Relaxed point defects in AgCu3In4Te8 (P1)

Each is one defect in a periodic cell, named by the atoms that it adds and removes. Nearby atoms may have rearranged, and its site needn't be the most stable one. Unless it was free, the lattice is the bulk crystal's, which may come from another functional.

One interstitial H atom (Ag3Cu9HIn12Te24, charge +1), loosely relaxed in r2SCAN+rVV10:
49
Lattice="-9.3816 -7.0027 -0.0243 -9.383 7.0034 0.0248 3.1276 -1.3808 -11.2093" pbc="T T T"
Ag -3.131 -1.366 -11.185
Ag -6.461 5.453 -11.155
Te -7.682 -3.506 -10.687
Te -1.462 -3.49 -10.706
Te -4.567 3.539 -10.686
In -9.397 -5.57 -9.809
In -6.264 1.461 -9.801
In -12.451 1.456 -9.698
Te -10.794 -0.673 -8.98
Te -4.562 -0.611 -8.972
Te 1.677 -0.637 -8.945
In -12.531 -2.797 -8.374
In -6.248 -2.765 -8.38
In -9.408 4.201 -8.359
Te -10.949 -4.961 -7.529
Te -4.716 -4.969 -7.524
Te -7.83 2.037 -7.522
Cu -9.369 0.06 -6.959
Cu -3.111 0.061 -6.954
Cu -15.614 0.036 -6.938
Te -14.312 -2.098 -6.318
Te -8.05 -2.066 -6.336
Te -1.819 -2.087 -6.34
Cu -9.388 -4.151 -5.657
Cu -3.157 -4.172 -5.651
Cu -6.281 2.815 -5.634
Te -7.881 -6.18 -5.148
Te -11 0.832 -5.121
Te -4.724 0.842 -5.105
In -12.485 -1.409 -4.286
In -6.24 -1.387 -4.293
In 0 -1.424 -4.296
Te -10.727 -3.502 -3.561
Te -4.508 -3.5 -3.56
Te -7.625 3.495 -3.547
In -15.571 1.341 -2.97
In -9.451 1.472 -2.888
In -3.147 1.451 -2.867
Te -14.126 -0.851 -2.073
Te -1.692 -0.819 -2.135
Te -7.869 -0.722 -2.085
H -7.867 -3.315 -1.541
Cu -3.156 -2.817 -1.494
Cu -9.348 -2.741 -1.482
Cu -6.279 4.187 -1.482
Te -7.881 -4.945 -0.752
Te -11.073 2.221 -0.751
Te -4.807 2.221 -0.753
Ag -12.502 -0.012 -0.024

One interstitial H atom (Ag3Cu9HIn12Te24, charge -1), loosely relaxed in r2SCAN+rVV10:
49
Lattice="-9.3816 -7.0027 -0.0243 -9.383 7.0034 0.0248 3.1276 -1.3808 -11.2093" pbc="T T T"
Ag -3.02 -1.481 -11.18
Ag -9.401 -1.369 -11.19
Te -7.709 -3.482 -10.673
Te -4.589 3.492 -10.64
Te -1.225 -3.45 -10.525
In -9.39 -5.561 -9.794
In -3.036 -5.455 -9.822
In -6.296 1.412 -9.805
Te -10.852 -0.653 -8.959
Te -4.567 -0.647 -9.019
Te 1.739 -0.602 -9.042
In -6.248 -2.801 -8.368
In -12.551 -2.803 -8.345
In -9.217 4.324 -7.952
Te -10.957 -4.975 -7.501
Te -4.676 -4.986 -7.547
Te -7.769 1.94 -7.47
Cu -6.25 -6.936 -7.001
Cu -3.207 0.095 -6.963
Cu -9.393 0.026 -6.948
Te -14.352 -2.094 -6.298
Te -8.041 -2.077 -6.316
Te -2.053 -2.097 -6.321
H -8.307 4.9 -6.264
Cu -3.239 -4.233 -5.567
Cu -9.403 -4.143 -5.622
Cu -6.271 2.786 -5.548
Te -7.802 -6.089 -5.119
Te -10.992 0.816 -5.071
Te -4.715 0.824 -5.028
In -9.17 5.461 -4.677
In -12.537 -1.406 -4.25
In -6.247 -1.408 -4.245
Te -10.767 -3.489 -3.541
Te -4.511 -3.49 -3.469
Te -7.601 3.436 -3.451
In -6.281 -5.567 -2.839
In -3.036 1.328 -2.819
In -9.38 1.382 -2.828
Te -1.46 -0.88 -2.268
Te -14.176 -0.816 -2.04
Te -7.868 -0.829 -2.019
Cu -9.394 -2.815 -1.475
Cu -3.08 -2.693 -1.464
Cu -6.248 4.158 -1.406
Te -11.086 2.224 -0.777
Te -4.759 2.178 -0.751
Te -7.918 -4.779 -0.718
Ag -0.035 -0.039 -0.098

One interstitial H atom (Ag3Cu9HIn12Te24, atomic moments summing to 0.6 μB), loosely relaxed in r2SCAN+rVV10:
49
Lattice="-9.3816 -7.0027 -0.0243 -9.383 7.0034 0.0248 3.1276 -1.3808 -11.2093" pbc="T T T"
Ag -6.435 5.37 -11.121
Te -7.654 -3.555 -10.735
Te -1.53 -3.5 -10.709
Te -4.557 3.439 -10.674
In -9.394 -5.584 -9.833
In -12.521 1.381 -9.785
In -6.286 1.411 -9.798
Te -10.778 -0.672 -8.995
Te -4.578 -0.659 -8.976
Te 1.648 -0.68 -8.944
In -12.512 -2.8 -8.397
In -6.274 -2.816 -8.397
In -9.453 4.17 -8.367
Te -10.94 -4.974 -7.537
Te -4.713 -4.999 -7.542
Te -7.823 2.04 -7.511
Cu -9.37 0.063 -6.958
Cu -3.127 0.06 -6.961
Cu -15.627 0.018 -6.947
Te -14.273 -2.086 -6.326
Te -8.054 -2.069 -6.344
Te -1.845 -2.092 -6.336
Cu -9.392 -4.154 -5.651
Cu -3.184 -4.181 -5.643
Cu -6.257 2.843 -5.638
Te -7.856 -6.15 -5.146
Te -4.737 0.838 -5.102
Te -10.998 0.85 -5.13
In -12.46 -1.386 -4.267
In -6.266 -1.39 -4.269
In -0.022 -1.353 -4.315
Te -4.534 -3.504 -3.554
Te -7.617 3.621 -3.603
Te -10.698 -3.495 -3.532
In -6.264 -5.62 -2.905
In -3.129 1.45 -2.876
In -9.392 1.553 -2.913
Te -14.121 -0.814 -2.078
Te -1.703 -0.83 -2.12
Te -7.962 -0.739 -2.111
Cu -3.193 -2.809 -1.481
Cu -6.263 4.211 -1.514
Cu -9.204 -2.965 -1.448
H -7.626 -2.74 -1.33
Te -11.084 2.238 -0.766
Te -4.819 2.219 -0.783
Te -7.946 -5.129 -0.703
Ag -12.454 -0.036 -0.024
Ag -6.306 0.023 -0.035

One interstitial Na atom (Ag3Cu9In12NaTe24, charge -1), relaxed in r2SCAN+rVV10:
49
Lattice="-9.3816 -7.0027 -0.0243 -9.383 7.0034 0.0248 3.1276 -1.3808 -11.2093" pbc="T T T"
Ag -9.328 -1.537 -11.02
Te -1.172 -3.281 -10.887
Te -7.61 -3.612 -10.661
Te -4.569 3.492 -10.651
In -9.353 -5.63 -9.786
In -6.187 1.4 -9.711
In -3.311 -4.907 -9.316
Te 1.772 -0.699 -9.046
Te -4.545 -0.744 -8.948
Te -10.904 -0.548 -8.938
In -12.433 -2.791 -8.415
In -9.352 4.197 -8.429
In -6.331 -2.831 -8.274
Te -10.939 -5.019 -7.529
Te -7.807 2.022 -7.488
Cu -15.619 -0.204 -7.005
Cu -9.41 0.082 -6.952
Te -5.122 -4.928 -6.936
Cu -3.095 -0.017 -6.94
Te -1.783 -2.169 -6.377
Te -14.234 -2.193 -6.31
Te -8.124 -2.009 -6.267
Cu -9.4 -4.152 -5.65
Cu -6.245 2.764 -5.577
Cu -3.132 -4.16 -5.534
Te -7.889 -6.217 -5.29
Te -10.994 0.833 -5.069
Te -4.704 0.763 -5.076
In -0.031 -1.35 -4.297
In -6.234 -1.461 -4.239
In -12.484 -1.418 -4.231
Te -10.754 -3.543 -3.546
Te -7.618 3.533 -3.544
Te -4.466 -3.511 -3.435
In -6.412 -5.61 -3.038
In -9.299 1.39 -2.904
In -3.141 1.378 -2.815
Te -1.589 -0.819 -2.062
Te -7.88 -0.853 -2.044
Te -14.139 -0.737 -2.049
Cu -9.329 -2.906 -1.524
Cu -12.253 4.094 -1.498
Cu -6.259 4.255 -1.487
Te -7.758 -4.762 -0.761
Te -10.923 2.077 -0.709
Te -4.803 2.279 -0.748
Na -14.103 2.183 -0.457
Ag -9.264 -6.937 -0.114
Ag -6.237 0.029 -0.013

One interstitial Na atom (Ag3Cu9In12NaTe24, atomic moments summing to 0.6 μB), relaxed in r2SCAN+rVV10:
49
Lattice="-9.3816 -7.0027 -0.0243 -9.383 7.0034 0.0248 3.1276 -1.3808 -11.2093" pbc="T T T"
Ag -9.246 -1.52 -11.081
Te -1.321 -3.398 -10.718
Te -7.606 -3.624 -10.644
Te -4.566 3.496 -10.65
In -9.373 -5.622 -9.772
In -6.197 1.422 -9.708
In -3.289 -5.274 -9.502
Te 1.752 -0.688 -9.015
Te -10.845 -0.598 -8.961
Te -4.54 -0.707 -8.945
In -12.475 -2.788 -8.398
In -6.304 -2.798 -8.296
In -9.338 4.202 -8.346
Te -10.959 -4.994 -7.524
Te -7.798 2.015 -7.467
Te -4.91 -4.94 -7.167
Cu -15.653 -0.083 -6.947
Cu -3.103 0.009 -6.931
Cu -9.391 0.064 -6.943
Te -14.261 -2.122 -6.309
Te -1.785 -2.125 -6.331
Te -8.093 -2.044 -6.278
Cu -9.429 -4.139 -5.646
Cu -6.23 2.808 -5.588
Cu -3.12 -4.151 -5.523
Te -7.961 -6.216 -5.261
Te -10.976 0.839 -5.071
Te -4.708 0.798 -5.075
In -0.019 -1.414 -4.254
In -12.481 -1.401 -4.24
In -6.251 -1.412 -4.233
Te -10.752 -3.51 -3.542
Te -4.499 -3.5 -3.47
Te -7.589 3.527 -3.526
In -6.386 -5.645 -3.075
In -9.311 1.406 -2.887
In -3.132 1.413 -2.831
Te -14.129 -0.764 -2.044
Te -7.886 -0.834 -2.027
Te -1.596 -0.787 -2.041
Cu -9.335 -2.877 -1.511
Cu -12.363 4.19 -1.456
Cu -6.243 4.23 -1.458
Te -7.794 -4.788 -0.803
Te -10.94 2.16 -0.721
Te -4.794 2.247 -0.738
Na -14.057 2.091 -0.587
Ag -18.664 0.047 -0.033
Ag -6.236 0.02 0

One interstitial Na atom (Ag6Cu18In24NaTe48, charge +1), relaxed in r2SCAN+rVV10:
97
Lattice="9.3825 -1.3811 -11.2095 6.2563 -14.0063 -0.0492 -6.254 -8.3835 -11.2336" pbc="T T T"
Te 7.95 -23.074 -20.226
Te 4.81 -16.024 -20.23
In 9.38 -18.191 -19.609
In 6.271 -11.196 -19.571
Te 10.93 -20.383 -18.779
Te 7.819 -13.378 -18.715
Cu 6.253 -15.356 -18.197
Cu 3.121 -8.355 -18.161
Te 7.58 -17.475 -17.576
Te 4.432 -10.489 -17.563
Cu 6.256 -19.565 -16.883
Cu 12.462 -19.547 -16.903
Cu 3.122 -12.564 -16.809
Te 4.665 -14.563 -16.334
Te 1.529 -7.559 -16.309
In 3.138 -16.796 -15.513
In 9.382 -16.784 -15.508
In -0.001 -9.791 -15.498
In 6.206 -9.846 -15.474
Te 4.909 -18.875 -14.803
Te 11.149 -18.878 -14.799
Te 8.032 -11.876 -14.771
Te 1.774 -11.856 -14.741
In 3.138 -20.957 -14.145
In 0.044 -13.985 -14.141
In 6.268 -13.969 -14.095
In 3.129 -6.957 -14.077
Te 1.508 -16.204 -13.296
Te 7.75 -16.201 -13.296
Te 13.991 -16.203 -13.292
Te -1.618 -9.169 -13.282
Te 4.623 -9.179 -13.255
Te 10.871 -9.175 -13.278
Cu 0.031 -18.221 -12.763
Cu 6.251 -18.198 -12.734
Cu -3.084 -11.154 -12.715
Cu 3.137 -11.184 -12.685
Cu 9.378 -11.187 -12.704
Cu 6.263 -4.218 -12.685
Te 1.47 -20.199 -12.027
Te -1.584 -13.174 -11.983
Te 4.588 -13.174 -11.996
Te 10.83 -13.175 -12.001
Te 1.458 -6.168 -11.969
Te 7.764 -6.173 -11.971
Ag -2.972 -15.514 -11.189
Ag 3.15 -15.394 -11.243
Ag 9.399 -15.408 -11.242
Ag 15.622 -15.385 -11.244
Ag 0.032 -8.393 -11.223
Ag 6.284 -8.373 -11.212
Te -1.386 -17.618 -10.702
Te 4.807 -17.518 -10.72
Te -4.596 -10.501 -10.658
Te 1.684 -10.509 -10.679
Te 7.924 -10.513 -10.697
Te 4.808 -3.529 -10.677
In 3.124 -19.587 -9.84
In 6.257 -12.598 -9.809
In 12.486 -12.623 -9.8
In 3.121 -5.594 -9.778
In 0.038 -12.576 -9.749
In 9.254 -5.496 -9.599
Te 1.723 -14.681 -9.002
Te 7.965 -14.677 -9.01
Te -1.428 -7.675 -9.011
Te 4.833 -7.672 -8.984
In 6.25 -16.82 -8.42
In 3.132 -9.82 -8.382
In 9.37 -9.826 -8.404
In 6.191 -2.787 -8.363
Te 4.697 -11.997 -7.531
Te 10.949 -11.983 -7.523
Te 1.557 -4.992 -7.505
Te 7.718 -4.959 -7.373
Cu 3.141 -13.976 -6.975
Cu 9.379 -13.959 -6.987
Cu 0.006 -6.987 -6.997
Cu 6.218 -7.004 -6.932
Te 4.458 -16.106 -6.366
Te 1.328 -9.095 -6.339
Te 7.591 -9.097 -6.344
Te 4.421 -2.081 -6.301
Cu 6.253 -11.185 -5.659
Cu 0.002 -11.184 -5.639
Cu 3.105 -4.183 -5.622
Te -1.702 -6.228 -5.227
Te 1.538 -13.18 -5.128
Te 7.782 -13.181 -5.132
Te 4.635 -6.181 -5.09
In 6.235 -15.389 -4.298
In 3.136 -8.432 -4.28
Te 4.908 -10.504 -3.573
Te 1.737 -3.505 -3.545
In -0.116 -5.65 -3.066
In 3.132 -12.584 -2.892
Na 1.613 -4.961 -0.706

One interstitial Zn atom (Ag6Cu18In24Te48Zn, charge +2), relaxed in r2SCAN+rVV10:
97
Lattice="9.3825 -1.3811 -11.2095 6.2563 -14.0063 -0.0492 -6.254 -8.3835 -11.2336" pbc="T T T"
Te 8.006 -23.077 -20.319
Te 4.904 -16.115 -20.173
In 9.382 -18.165 -19.627
In 6.469 -11.042 -19.32
Te 10.926 -20.364 -18.78
Te 7.852 -13.389 -18.716
Cu 3.107 -8.338 -18.205
Cu 6.273 -15.353 -18.139
Te 7.611 -17.468 -17.553
Te 4.443 -10.431 -17.505
Cu 6.265 -19.551 -16.876
Cu 3.139 -12.532 -16.807
Te 4.671 -14.534 -16.314
Te 1.524 -7.561 -16.317
In 3.142 -16.763 -15.492
In 9.394 -16.76 -15.492
In -0.005 -9.776 -15.449
In 6.255 -9.78 -15.434
Te 4.908 -18.861 -14.808
Te 11.151 -18.871 -14.828
Te 8.057 -11.852 -14.784
Te 1.8 -11.824 -14.731
In 3.141 -20.928 -14.117
In 0.042 -13.925 -14.064
In 6.29 -13.931 -14.095
In 3.125 -6.937 -14.094
Te 13.955 -16.16 -13.452
Te 1.502 -16.183 -13.283
Te 7.749 -16.179 -13.296
Te -1.717 -9.206 -13.27
Te 10.934 -9.221 -13.248
Te 4.663 -9.115 -13.228
Cu 0.033 -18.205 -12.711
Cu 6.261 -18.188 -12.749
Cu -3.316 -11.163 -12.657
Cu 9.381 -11.188 -12.699
Cu 3.175 -11.141 -12.679
Cu 6.191 -4.165 -12.715
Te 1.417 -20.246 -12.014
Te 10.828 -13.166 -11.956
Te -1.693 -13.108 -12.009
Te 4.606 -13.143 -11.999
Te 1.454 -6.157 -11.979
Te 7.922 -6.003 -11.993
Ag -0.004 -8.394 -11.289
Ag -3.062 -15.356 -11.239
Ag 3.153 -15.355 -11.243
Ag 9.385 -15.41 -11.242
Ag 6.315 -8.289 -11.2
Te 4.781 -17.513 -10.764
Te -1.429 -17.498 -10.719
Te 1.691 -10.468 -10.696
Te 7.958 -10.438 -10.699
Te 4.818 -3.501 -10.669
Te -4.472 -10.554 -10.402
In 3.095 -19.571 -9.85
In 12.55 -12.576 -9.809
In -0.001 -12.531 -9.832
In 6.268 -12.526 -9.83
In 3.133 -5.577 -9.798
In 9.423 -5.667 -9.551
Te 1.685 -14.628 -9.034
Te 7.959 -14.626 -9.029
Te -1.345 -7.57 -9.02
Te 4.873 -7.615 -8.967
In 6.257 -16.792 -8.501
In 3.158 -9.781 -8.412
In 9.391 -9.84 -8.367
In 6.263 -2.784 -8.38
Te 4.705 -11.963 -7.544
Te 10.986 -11.994 -7.532
Te 1.58 -4.929 -7.514
Te 7.79 -4.951 -7.411
Cu 3.127 -13.936 -7.028
Cu 9.393 -13.944 -7.015
Cu 0.054 -6.923 -6.959
Cu 6.26 -6.96 -6.912
Te 4.4 -16.109 -6.485
Te 1.364 -9.06 -6.357
Te 7.606 -9.069 -6.331
Te 4.487 -2.031 -6.327
Cu 3.101 -18.185 -5.703
Cu 0.04 -11.16 -5.657
Cu 6.263 -11.154 -5.675
Cu 3.241 -4.16 -5.732
Te 7.826 -13.119 -5.16
Te -1.628 -6.18 -5.154
Te 1.57 -13.167 -5.132
Te 4.677 -6.144 -5.054
In 6.206 -15.309 -4.533
In 3.153 -8.39 -4.288
Te 4.959 -10.437 -3.575
Te 1.707 -3.46 -3.61
In 0.037 -5.72 -2.976
In 3.087 -12.387 -2.909
Zn 0.307 -2.604 -1.393
Ag 0.029 -0.204 -0.084

One interstitial Zn atom (Ag6Cu18In24Te48Zn), relaxed in r2SCAN+rVV10:
97
Lattice="9.3825 -1.3811 -11.2095 6.2563 -14.0063 -0.0492 -6.254 -8.3835 -11.2336" pbc="T T T"
Te 7.813 -23.075 -20.252
Zn 4.369 -9.1 -20.285
Te 4.833 -16.066 -20.214
In 9.373 -18.172 -19.589
Te 7.785 -13.343 -18.765
Te 10.941 -20.285 -18.662
Cu 6.25 -15.325 -18.198
Cu 3.139 -8.354 -18.178
Te 7.549 -17.454 -17.576
Te 4.492 -10.511 -17.485
Cu 6.245 -19.564 -16.905
Cu 9.353 -12.58 -16.878
Cu 3.121 -12.579 -16.841
Cu 6.277 -5.533 -16.757
Te 4.653 -14.57 -16.332
Te 1.524 -7.56 -16.325
In 3.127 -16.806 -15.512
In 9.354 -16.809 -15.499
In -0.001 -9.785 -15.478
In 6.286 -9.764 -15.44
Te 4.914 -18.88 -14.818
Te 11.144 -18.873 -14.76
Te 1.774 -11.86 -14.772
Te 8.03 -11.88 -14.782
In 3.136 -20.968 -14.215
In 6.265 -13.967 -14.104
In 0.018 -13.947 -14.105
In 3.137 -6.968 -14.094
Te 1.496 -16.177 -13.305
Te 7.706 -16.224 -13.292
Te 13.957 -16.215 -13.35
Te -1.642 -9.182 -13.282
Te 4.617 -9.194 -13.253
Te 10.872 -9.196 -13.256
Cu -0.024 -18.163 -12.784
Cu 6.178 -18.206 -12.694
Cu -3.12 -11.198 -12.729
Cu 3.154 -11.223 -12.714
Cu 9.369 -11.199 -12.71
Cu 6.229 -4.202 -12.654
Te 1.451 -20.148 -12.175
Te -1.664 -13.172 -12
Te 4.582 -13.219 -11.994
Te 10.818 -13.192 -12.011
Te 1.451 -6.162 -12.006
Te 7.693 -6.18 -11.965
Ag 9.359 -15.408 -11.262
Ag 0.086 -8.438 -11.287
Ag 3.157 -15.463 -11.226
Ag -3.103 -15.397 -11.237
Ag 6.256 -8.403 -11.2
Te 4.686 -17.668 -10.678
Te -1.414 -17.512 -10.715
Te 1.71 -10.555 -10.696
Te -4.582 -10.54 -10.721
Te 7.92 -10.527 -10.694
Te 4.762 -3.527 -10.666
In 3.058 -19.893 -9.766
In -0.009 -12.59 -9.8
In 6.244 -12.609 -9.811
In 12.457 -12.506 -9.847
In 3.095 -5.629 -9.795
In 9.388 -5.61 -9.803
Te 1.704 -14.666 -9.02
Te 7.921 -14.717 -9.031
Te -1.138 -7.683 -8.955
Te 4.825 -7.678 -8.966
In 6.191 -16.874 -8.462
In 3.118 -9.83 -8.383
In 9.357 -9.815 -8.394
In -3.049 -9.685 -8.444
In 6.179 -2.915 -8.344
Te 4.677 -12.011 -7.535
Te 10.925 -11.996 -7.539
Te 1.604 -4.955 -7.494
Te 7.842 -5.01 -7.504
Cu 3.112 -13.987 -6.977
Cu 9.368 -13.988 -7.031
Cu 0.122 -6.951 -6.869
Cu 6.26 -6.975 -6.946
Te 4.459 -16.1 -6.368
Te 1.355 -9.125 -6.301
Te 7.572 -9.104 -6.34
Te 4.446 -2.082 -6.303
Cu 6.236 -11.194 -5.667
Cu 3.136 -4.17 -5.601
Te 7.774 -13.201 -5.187
Te 1.5 -13.197 -5.132
Te -1.571 -6.167 -5.097
Te 4.663 -6.171 -5.094
In 6.262 -15.421 -4.324
In 3.135 -8.398 -4.255
Te 4.884 -10.498 -3.59
Te 1.765 -3.495 -3.538
In 3.113 -12.575 -2.919
In 0.009 -5.579 -2.849
Ag 6.222 -14.01 -0.139

One interstitial Zn atom (Ag6Cu18In24Te48Zn, charge +1, atomic moments summing to 0.6 μB), relaxed in r2SCAN+rVV10:
97
Lattice="9.3825 -1.3811 -11.2095 6.2563 -14.0063 -0.0492 -6.254 -8.3835 -11.2336" pbc="T T T"
Ag 6.256 -16.769 -22.454
Zn 4.341 -9.074 -20.27
Te 7.766 -23.069 -20.242
Te 4.831 -16.059 -20.212
In 9.349 -18.166 -19.622
Te 10.954 -20.321 -18.741
Te 7.85 -13.422 -18.731
Cu 6.248 -15.366 -18.183
Cu 3.129 -8.354 -18.207
Te 7.563 -17.484 -17.567
Te 4.485 -10.517 -17.537
Cu 6.24 -19.581 -16.894
Cu 3.111 -12.584 -16.854
Cu 12.518 -19.558 -16.846
Te 4.657 -14.568 -16.332
Te 1.534 -7.569 -16.329
In 3.122 -16.798 -15.517
In 9.372 -16.796 -15.509
In 0.001 -9.8 -15.494
In 6.283 -9.765 -15.454
Te 4.9 -18.882 -14.809
Te 11.145 -18.877 -14.79
Te 1.774 -11.87 -14.777
Te 8.022 -11.883 -14.788
In 3.138 -20.977 -14.174
In 0.005 -13.957 -14.11
In 6.259 -13.968 -14.099
In 3.136 -6.968 -14.089
Te 1.493 -16.187 -13.305
Te 7.733 -16.21 -13.302
Te 13.98 -16.208 -13.314
Te -1.63 -9.183 -13.283
Te 4.617 -9.198 -13.271
Te 10.865 -9.2 -13.267
Cu -0.028 -18.17 -12.763
Cu 6.233 -18.205 -12.735
Cu -3.121 -11.185 -12.719
Cu 3.132 -11.204 -12.715
Cu 9.359 -11.197 -12.715
Cu 6.232 -4.201 -12.673
Te 1.449 -20.148 -12.079
Te -1.673 -13.171 -11.997
Te 4.582 -13.187 -11.997
Te 10.804 -13.189 -12.017
Te 1.446 -6.178 -11.998
Te 7.695 -6.175 -11.968
Ag 3.147 -15.414 -11.251
Ag 15.595 -15.39 -11.279
Ag 9.367 -15.411 -11.246
Ag 0.036 -8.412 -11.241
Ag 6.253 -8.4 -11.212
Te -1.444 -17.504 -10.726
Te 4.786 -17.547 -10.718
Te -4.572 -10.519 -10.686
Te 1.688 -10.527 -10.699
Te 7.923 -10.518 -10.696
Te 4.762 -3.533 -10.678
In 3.148 -19.659 -9.832
In 0.019 -12.608 -9.824
In 6.248 -12.597 -9.81
In 12.422 -12.488 -9.847
In 3.097 -5.626 -9.795
In 9.371 -5.613 -9.791
Te 1.719 -14.686 -9.013
Te 7.945 -14.686 -9.013
Te -1.316 -7.68 -8.965
Te 4.825 -7.68 -8.977
In 6.239 -16.839 -8.425
In -3.029 -9.843 -8.393
In 3.12 -9.83 -8.39
In 9.353 -9.81 -8.393
In 6.154 -2.94 -8.336
Te 4.683 -12.006 -7.534
Te 10.917 -11.99 -7.526
Te 1.574 -4.984 -7.501
Te 7.823 -5.025 -7.498
Cu 3.13 -13.984 -6.982
Cu 9.361 -13.975 -6.991
Cu 0.048 -6.97 -6.921
Cu 6.242 -6.988 -6.946
Te 4.454 -16.104 -6.369
Te 1.337 -9.113 -6.33
Te 7.568 -9.104 -6.337
Te 4.423 -2.088 -6.301
Cu 6.233 -11.19 -5.66
Cu 0.007 -11.199 -5.642
Cu 3.109 -4.182 -5.606
Te 1.535 -13.198 -5.125
Te 7.764 -13.189 -5.143
Te -1.583 -6.17 -5.103
Te 4.65 -6.174 -5.1
In 6.254 -15.424 -4.307
In 3.12 -8.399 -4.269
Te 4.886 -10.494 -3.582
Te 1.761 -3.493 -3.528
In 3.128 -12.574 -2.897
In 0.004 -5.581 -2.853

One interstitial Li atom (Ag3Cu9In12LiTe24, charge -1), relaxed in r2SCAN+rVV10:
49
Lattice="-9.3816 -7.0027 -0.0243 -9.383 7.0034 0.0248 3.1276 -1.3808 -11.2093" pbc="T T T"
Ag -3.255 -1.441 -11.126
Li -6.273 -1.171 -11.086
Te -4.267 3.853 -10.933
Te -1.459 -3.507 -10.667
Te -7.729 -3.576 -10.627
In -12.459 1.372 -9.77
In -9.429 -5.686 -9.748
In -6.15 2.058 -9.509
Te -10.688 -0.677 -9.047
Te 1.693 -0.727 -8.931
Te -4.704 -0.598 -8.932
In -12.485 -2.751 -8.483
In -6.163 -2.91 -8.319
In -9.448 4.148 -8.278
Te -4.628 -5.102 -7.483
Te -10.971 -4.952 -7.517
Te -8.059 2.009 -7.225
Cu -9.323 -0.173 -6.995
Cu -15.603 -0.054 -6.911
Cu -3.164 0.092 -6.949
Te -14.236 -2.16 -6.361
Te -8.001 -2.201 -6.291
Te -1.853 -2.009 -6.302
Cu -9.402 -4.241 -5.588
Cu -3.096 -4.154 -5.634
Cu -6.275 2.849 -5.61
Te -10.877 0.871 -5.254
Te -7.827 -6.213 -5.095
Te -4.752 0.841 -5.076
In -6.167 -1.458 -4.287
In -12.517 -1.203 -4.231
In -9.383 5.589 -4.227
Te -10.79 -3.458 -3.572
Te -4.48 -3.579 -3.53
Te -7.565 3.557 -3.523
In -9.406 1.52 -2.988
In -3.075 1.414 -2.875
In -15.675 1.374 -2.775
Te -7.906 -0.749 -2.146
Te -14.174 -0.831 -1.986
Te -1.643 -0.842 -2.044
Cu -3.154 -2.839 -1.472
Cu -9.437 -2.713 -1.518
Cu -6.11 4.033 -1.524
Te -7.948 -4.665 -0.764
Te -4.771 2.075 -0.733
Te -10.876 2.305 -0.746
Ag -12.351 0.065 -0.111
Ag -9.402 -6.911 -0.038

One interstitial Li atom (Ag6Cu18In24LiTe48, charge +1), relaxed in r2SCAN+rVV10:
97
Lattice="9.3825 -1.3811 -11.2095 6.2563 -14.0063 -0.0492 -6.254 -8.3835 -11.2336" pbc="T T T"
Te 7.968 -23.051 -20.246
Te 4.845 -16.05 -20.223
In 9.335 -18.172 -19.625
In 6.253 -11.204 -19.618
Te 10.878 -20.346 -18.672
Te 7.829 -13.364 -18.737
Cu 6.257 -15.337 -18.196
Cu 3.109 -8.371 -18.151
Te 7.561 -17.465 -17.562
Te 4.475 -10.471 -17.558
Cu 6.242 -19.564 -16.878
Cu 12.513 -19.564 -16.852
Cu 3.131 -12.555 -16.866
Te 4.66 -14.554 -16.34
Te 1.516 -7.556 -16.311
In 3.113 -16.765 -15.506
In 9.386 -16.792 -15.518
In 0.008 -9.795 -15.484
In 6.273 -9.791 -15.489
Te 4.872 -18.897 -14.794
Te 11.166 -18.863 -14.779
Te 1.782 -11.869 -14.781
Te 8.037 -11.879 -14.778
In 3.039 -21.009 -14.261
In 0.011 -13.954 -14.106
In 6.262 -13.955 -14.111
In 3.178 -6.986 -14.13
Te 1.485 -16.194 -13.295
Te 7.754 -16.187 -13.304
Te 14.01 -16.184 -13.296
Te 4.637 -9.204 -13.272
Te 10.879 -9.193 -13.276
Te -1.631 -9.14 -13.261
Cu 6.281 -18.189 -12.752
Cu 0.007 -18.211 -12.734
Cu -3.118 -11.167 -12.702
Cu 3.145 -11.21 -12.723
Cu 9.384 -11.194 -12.714
Cu 6.271 -4.183 -12.67
Li 4.92 -20.283 -11.96
Te 1.504 -20.174 -12.022
Te -1.67 -13.161 -12.005
Te 4.591 -13.191 -11.995
Te 10.841 -13.175 -11.997
Te 1.542 -6.162 -11.969
Te 7.722 -6.173 -11.976
Ag -3.107 -15.392 -11.251
Ag 3.132 -15.401 -11.248
Ag 9.405 -15.403 -11.249
Ag -6.233 -8.375 -11.22
Ag 0.115 -8.44 -11.193
Ag 6.279 -8.394 -11.221
Te -1.447 -17.522 -10.725
Te 4.792 -17.541 -10.704
Te 1.713 -10.563 -10.685
Te -4.582 -10.505 -10.698
Te 7.94 -10.514 -10.698
Te 4.82 -3.502 -10.661
In -0.01 -12.609 -9.807
In 6.256 -12.582 -9.814
In 12.507 -12.592 -9.808
In 9.388 -5.59 -9.788
In 3.023 -19.538 -9.703
In 3.173 -5.566 -9.727
Te 1.706 -14.683 -9.004
Te 7.959 -14.676 -9.028
Te 4.853 -7.676 -8.981
Te -1.434 -7.632 -9.014
In 6.274 -16.825 -8.402
In 3.126 -9.806 -8.381
In 9.384 -9.81 -8.4
In 6.267 -2.812 -8.359
Te 4.681 -11.993 -7.543
Te 10.947 -11.987 -7.53
Te 1.574 -4.991 -7.483
Te 7.831 -4.989 -7.507
Cu 3.129 -13.973 -6.982
Cu 9.397 -13.983 -7.014
Cu 0.004 -6.969 -6.97
Cu 6.273 -6.97 -6.955
Te 4.446 -16.106 -6.385
Te 1.328 -9.089 -6.344
Te 7.593 -9.098 -6.344
Te 4.462 -2.088 -6.314
Cu 0.004 -11.18 -5.651
Cu 6.224 -11.165 -5.668
Cu 3.137 -4.178 -5.614
Te 7.72 -13.209 -5.219
Te 1.533 -13.18 -5.128
Te -1.584 -6.175 -5.105
Te 4.671 -6.177 -5.105
In 6.228 -15.447 -4.302
In 3.132 -8.399 -4.276
Te 4.902 -10.49 -3.568
Te 1.79 -3.477 -3.536
In 3.135 -12.574 -2.896
In 0.024 -5.574 -2.87
